Relaxed structures: amorphous Ni56B22Co22

A learned potential made each cell by melting and quenching, and DFT then relaxed it at 0 K.

A cell of the glass, with its volume free (22 B, 22 Co and 56 Ni atoms), relaxed in r2SCAN:
100
Lattice="9.8619 0 0 0 9.8619 0 0 0 9.8619" pbc="T T T"
Ni 5.191 7.287 0.025
Co 9.752 1.05 0.089
Ni 0.905 5.037 0.145
Co 7.446 0.493 0.192
B 8.8 4.717 0.187
Co 2.998 8.201 0.3
Ni 5.365 4.04 0.394
Co 7.041 5.646 0.355
Co 7.77 2.931 0.696
Co 2.778 3.248 0.674
Ni 3.417 5.654 0.665
Ni 2.448 0.798 0.842
Ni 0.78 8.841 0.818
Ni 9.165 6.961 0.877
Co 4.776 1.778 1.241
Co 0.571 2.861 1.279
B 4.081 9.492 1.549
Ni 6.065 9.08 1.589
B 8.679 1.343 1.817
B 5.211 5.66 1.762
B 1.924 4.672 1.917
Ni 1.489 6.766 1.861
Ni 9.161 4.812 2.112
Ni 8.493 9.143 2.09
Ni 6.979 6.947 2.292
Ni 4.503 7.518 2.317
Ni 6.783 1.321 2.441
Ni 4.172 3.865 2.406
Co 6.608 4.09 2.46
Ni 2.523 8.88 2.601
Ni 0.537 0.784 2.667
B 0.556 8.516 2.785
Ni 2.848 1.822 2.975
Ni 3.198 5.797 3.244
Ni 9.209 6.946 3.247
Ni 4.711 0.122 3.344
B 4.921 2.178 3.324
Co 8.584 2.742 3.299
B 1.106 5.44 3.34
Co 1.092 3.381 3.52
B 7.763 5.44 3.481
B 8.177 0.672 3.815
Co 5.621 5.848 3.858
Ni 6.878 8.866 3.997
Co 1.438 7.2 4.386
Ni 9.366 8.971 4.416
Ni 9.479 5.005 4.587
Ni 3.651 8.025 4.626
Ni 1.86 9.791 4.588
Ni 6.362 1.724 4.715
Co 4.527 3.844 4.67
Ni 7.153 4.012 4.791
B 1.949 2.127 4.853
Ni 9.8 1.532 5.018
Ni 3.852 1.446 5.1
B 4.059 5.9 5.101
Ni 7.621 6.613 5.128
Co 2.158 4.83 5.175
B 8.882 3.271 5.34
Ni 5.34 9.541 5.779
Co 7.888 0.229 5.94
Ni 5.354 7.253 5.997
B 7.027 8.299 6.074
B 3.311 9.441 6.131
B 0.109 9.689 6.175
Ni 5.953 5.108 6.356
Ni 2.951 3.061 6.482
Ni 0.612 3.412 6.505
Ni 0.597 6.213 6.482
Co 1.822 1.031 6.605
Ni 5.368 2.887 6.631
B 3.984 4.721 6.642
Ni 3.072 6.591 6.639
Ni 1.567 8.445 6.615
Ni 8.45 4.85 6.722
Ni 8.929 7.978 6.671
B 6.213 1.142 6.806
Ni 7.732 2.508 6.811
Co 4.121 0.98 7.506
Ni 9.548 1.115 7.626
Ni 6.915 6.861 7.715
Ni 4.021 8.396 7.801
B 0.441 4.921 7.883
Ni 6.593 9.316 7.915
Ni 2.387 4.882 8.104
Ni 4.812 5.596 8.318
Ni 6.934 4.161 8.433
Ni 4.083 3.315 8.52
Co 1.74 2.321 8.633
Ni 8.941 6.161 8.599
Ni 1.79 9.703 8.631
B 8.029 1.94 8.726
Ni 9.39 3.372 8.735
Ni 1.333 7.151 8.703
B 3.277 6.732 8.77
Ni 9.236 8.826 8.786
Co 6.027 1.899 8.852
B 3.619 1.622 9.348
Co 4.776 9.765 9.554
Co 7.356 8.013 9.804

A cell of the glass, with its volume free (22 B, 22 Co and 56 Ni atoms), relaxed in r2SCAN:
100
Lattice="9.8545 0 0 0 9.8545 0 0 0 9.8545" pbc="T T T"
Co 6.466 8.773 0.038
B 7.801 0.745 0.233
Ni 1.454 9.069 0.251
Co 3.973 9.105 0.326
Ni 3.993 3.152 0.366
Ni 6.269 4.127 0.443
B 2.546 4.595 0.359
Ni 0.299 6.977 0.375
Co 0.101 1.234 0.508
Ni 6.019 1.695 0.607
Co 8.428 5.353 0.576
B 4.986 7.177 0.582
Co 8.281 2.805 0.703
Co 2.923 6.899 0.652
B 4.013 1.216 0.855
B 7.734 7.218 0.891
Co 8.874 8.894 1.103
Ni 1.865 2.788 1.588
B 9.64 4.097 1.681
Ni 1.348 5.399 1.788
Co 6.226 6.054 1.909
Ni 3.843 4.964 1.982
Ni 2.69 0.355 2.122
Ni 5.145 0.164 2.221
Ni 7.732 0.956 2.291
B 6.461 2.611 2.343
Ni 1.606 7.89 2.419
Ni 6.833 8.327 2.403
Ni 4.135 2.346 2.542
Ni 7.709 4.192 2.464
Ni 4.371 7.575 2.456
Co 0.4 0.229 2.603
Co 8.925 6.931 2.601
Co 9.663 2.493 2.883
B 2.792 6.379 2.942
B 8.618 9.012 3.168
Ni 5.591 4.043 3.404
Ni 2.16 3.984 3.587
Ni 9.659 4.816 3.594
B 5.77 6.94 3.791
B 1.876 9.466 3.862
B 7.104 9.806 3.9
Ni 5.849 1.534 4.047
Ni 7.192 5.645 4.231
Ni 1.587 1.671 4.257
Ni 7.772 2.733 4.306
Ni 5.398 8.847 4.306
Ni 3.977 5.636 4.388
Ni 1.481 6.186 4.441
Ni 3.092 8.028 4.447
Ni 0.239 8.241 4.394
Ni 3.641 0.598 4.467
Ni 8.959 0.585 4.652
B 0.571 3.407 4.715
Ni 7.627 7.948 4.657
Ni 3.915 3.039 4.802
B 9.103 6.423 4.764
Ni 8.725 4.338 5.707
Co 5.858 4.303 5.814
Ni 5.423 6.941 5.788
Co 6.903 0.263 5.877
Ni 2.141 4.232 5.948
Ni 1.683 9.485 5.861
Ni 0.146 2.166 6.172
Ni 5.101 1.703 6.361
Ni 7.879 6.39 6.445
Ni 4.454 9.188 6.389
Co 0.39 6.301 6.484
Ni 8.979 8.686 6.48
Co 7.361 2.566 6.644
Ni 2.66 7.232 6.638
Ni 2.631 1.742 6.693
B 3.902 3.327 6.73
B 8.642 0.757 6.85
Co 4.012 5.378 6.995
Co 0.336 4.208 7.427
Ni 6.623 8.328 7.367
Co 0.722 0.482 7.86
Ni 6.129 5.861 7.854
B 1.13 2.452 8.021
Ni 2.862 9.401 8.017
Ni 5.381 3.499 8.107
Ni 0.681 7.913 8.064
Ni 6.744 0.84 8.244
Ni 7.959 4.463 8.245
Ni 2.726 3.609 8.317
B 5.138 9.433 8.291
Co 8.935 2.173 8.377
Ni 4.5 7.531 8.408
Ni 4.374 1.35 8.624
B 9.664 5.736 8.645
Ni 1.869 5.792 8.599
Ni 8.16 7.097 8.735
Co 8.7 9.429 8.712
B 2.489 7.679 8.768
B 7.022 2.743 8.918
Co 2.233 1.447 9.506
Co 4.39 5.367 9.462
Ni 0.599 3.878 9.715
B 6.48 6.274 9.743

A cell of the glass, with its volume free (22 B, 22 Co and 56 Ni atoms), relaxed in r2SCAN:
100
Lattice="9.8569 0 0 0 9.8569 0 0 0 9.8569" pbc="T T T"
Co 7.107 0.037 0.063
Ni 2.221 0.168 0.146
B 8.456 8.228 0.161
B 8.358 1.716 0.28
Ni 8.708 6.175 0.351
Ni 2.754 7.306 0.421
Co 7.037 4.56 0.454
Ni 0.449 2.057 0.785
Ni 2.879 2.632 0.774
Ni 4.931 3.67 0.766
Ni 0.714 4.871 0.924
Ni 0.483 7.843 1.02
Ni 4.906 8.605 1.166
Co 5.445 6.092 1.336
Co 6.561 1.961 1.369
Co 3.077 4.965 1.471
B 0.728 9.79 1.552
Ni 8.709 0.655 2.008
Ni 7.994 8.057 1.99
Ni 4.268 0.969 2.079
Ni 8.714 3.418 2.129
B 9.481 6.298 2.127
Ni 2.374 8.808 2.304
Ni 1.976 1.288 2.368
Ni 6.388 0.005 2.607
Co 7.539 5.741 2.555
Co 6.22 3.77 2.702
Co 1.61 6.348 2.659
Co 1.382 3.713 2.828
B 4.628 4.968 2.838
Co 3.87 6.971 2.772
B 0.097 2.001 2.989
Co 3.811 3.094 3.064
Ni 6.09 7.579 3.264
B 5.482 1.768 3.429
Ni 9.733 7.616 3.601
Ni 0.46 0.049 3.722
Ni 7.53 1.929 3.717
Ni 4.338 9.12 3.811
B 7.757 4.084 3.876
Ni 9.508 5.217 3.86
B 2.483 0.137 3.988
Ni 3.162 5.234 4.181
Ni 8.013 9.2 4.22
Co 1.75 2.1 4.481
Ni 5.84 5.438 4.462
Ni 2.172 7.986 4.551
Ni 9.357 2.992 4.704
B 1.093 6.291 4.74
Ni 7.772 6.934 4.877
Ni 6.147 0.57 4.991
Co 3.877 1.324 4.976
Ni 5.455 3.145 4.972
B 3.347 3.368 5.066
B 6.241 8.307 5.139
Co 4.321 7.061 5.247
Co 1.423 4.273 5.416
Ni 9.209 0.761 5.82
Ni 7.758 4.578 5.765
Ni 1.74 0.117 5.91
Ni 9.803 8.233 5.957
B 0.728 2.131 6.154
Co 7.31 2.181 6.263
Ni 9.643 5.881 6.304
Ni 4.79 9.107 6.265
B 2.835 8.388 6.444
Ni 3.831 4.792 6.486
Ni 2.049 6.498 6.497
Ni 7.432 9.036 6.743
Co 2.583 2.595 6.79
Co 6.085 6.732 6.802
B 8.087 7.005 6.773
Co 5.018 1.734 7.015
Co 9.737 3.639 7.161
Ni 5.962 4.049 7.152
B 1.901 4.625 7.366
B 9.662 9.514 7.513
B 7.809 3.492 7.71
Ni 3.255 0.173 7.764
Ni 3.864 7.345 7.788
B 6.514 0.673 7.895
Ni 0.956 1.25 7.986
Ni 8.429 1.31 8.116
Co 7.848 5.458 8.102
Ni 1.519 8.378 8.13
Ni 9.064 7.716 8.273
Ni 4.061 3.339 8.517
Ni 0.641 5.799 8.547
Ni 5.483 8.954 8.471
B 2.735 1.812 8.806
Ni 5.319 5.491 8.837
Ni 6.517 2.483 8.913
Ni 1.522 3.478 8.943
Ni 2.968 5.425 8.889
B 3.681 8.821 9.349
Ni 8.922 3.535 9.405
Ni 6.78 7.318 9.483
Ni 4.612 1.092 9.581
B 4.701 7.243 9.594
Co 9.588 9.765 9.628

A cell of the glass, with its volume free (22 B, 22 Co and 56 Ni atoms), relaxed in r2SCAN:
100
Lattice="9.8859 0 0 0 9.8859 0 0 0 9.8859" pbc="T T T"
Co 5.799 3.597 0.065
Ni 2.293 4.68 0.365
Ni 6.99 7.827 0.403
Ni 8.127 3.483 0.545
B 3.066 0.426 0.565
Ni 1.051 0.028 0.75
Ni 9.789 5.228 0.662
Ni 2.185 2.225 0.824
B 4.748 7.661 0.753
Co 9.356 7.867 0.942
Co 5.652 5.844 1.107
Co 5.588 9.541 1.208
Co 8.295 0.342 1.262
Ni 1.472 6.817 1.631
Co 4.13 3.634 1.659
Ni 3.099 8.69 1.701
Ni 6.44 1.795 1.815
Co 7.959 6.168 1.833
Co 9.844 2.142 1.982
Ni 3.967 1.138 2.249
Ni 3.549 5.961 2.181
B 1.069 8.615 2.213
Ni 6.611 4.101 2.388
Co 1.409 4.186 2.453
B 0.053 5.762 2.648
Ni 8.868 4.097 2.695
Co 7.469 8.413 2.696
Co 5.141 7.787 2.78
Ni 0.009 0.091 3.137
B 5.067 5.012 3.132
B 7.83 0.546 3.185
Co 2.067 2.107 3.256
Ni 9.687 7.566 3.431
B 3.937 9.425 3.406
Ni 5.194 2.711 3.673
Ni 5.823 0.234 3.779
Ni 7.678 2.382 3.839
Ni 6.748 6.181 3.822
Ni 1.764 6.209 3.858
Ni 3.365 4.155 3.972
Ni 2.103 8.71 3.99
Co 0.139 2.834 4.414
Ni 4.371 6.263 4.524
B 6.252 8.001 4.536
B 7.521 9.276 4.48
B 1.379 4.405 4.598
Ni 9.228 5.382 4.597
Ni 3.672 1.033 4.858
Co 6.615 4.211 5.025
B 0.215 8.91 5.002
Ni 1.229 0.848 5.088
Ni 8.722 0.678 5.197
Ni 4.306 8.554 5.204
Ni 8.213 7.628 5.346
B 4.302 2.888 5.411
B 2.659 7.37 5.387
Co 2.336 2.97 5.819
Ni 5.973 1.877 5.868
Ni 2.559 5.452 5.879
Ni 0.674 7.023 6
Ni 8.373 3.057 6.113
Ni 6.454 9.307 6.149
Co 5.937 6.771 6.24
Ni 0.479 4.383 6.428
Ni 4.739 4.616 6.393
Co 2.032 9.062 6.544
B 2.552 1.178 6.62
Co 7.936 5.455 6.726
Co 9.524 8.999 6.948
Ni 4.318 0.246 7.132
Ni 0.355 1.696 7.118
Ni 7.829 0.969 7.344
B 2.938 4.253 7.327
Ni 3.472 7.271 7.255
B 5.142 8.335 7.348
Ni 4.071 2.581 7.592
Co 6.66 3.416 7.743
Ni 7.466 7.715 7.744
B 6.055 5.331 7.809
B 5.821 1.425 7.871
Ni 1.704 5.695 8.065
B 8.495 2.573 8.19
Ni 9.463 6.77 8.344
Ni 1.714 3.222 8.409
B 0.5 0.168 8.502
Ni 9.346 4.227 8.468
Ni 2.32 0.868 8.591
Ni 4.205 4.893 8.724
Ni 1.471 8.275 8.739
Ni 6.175 9.474 8.667
Ni 5.407 6.973 8.756
Ni 8.673 9.28 9.096
Ni 7.446 5.557 9.243
Ni 3.883 8.938 9.216
Ni 7.15 1.591 9.471
Ni 9.726 1.802 9.506
B 3.509 3.168 9.539
Co 4.677 1.485 9.72
B 1.037 6.557 9.658
Co 3.167 6.77 9.781
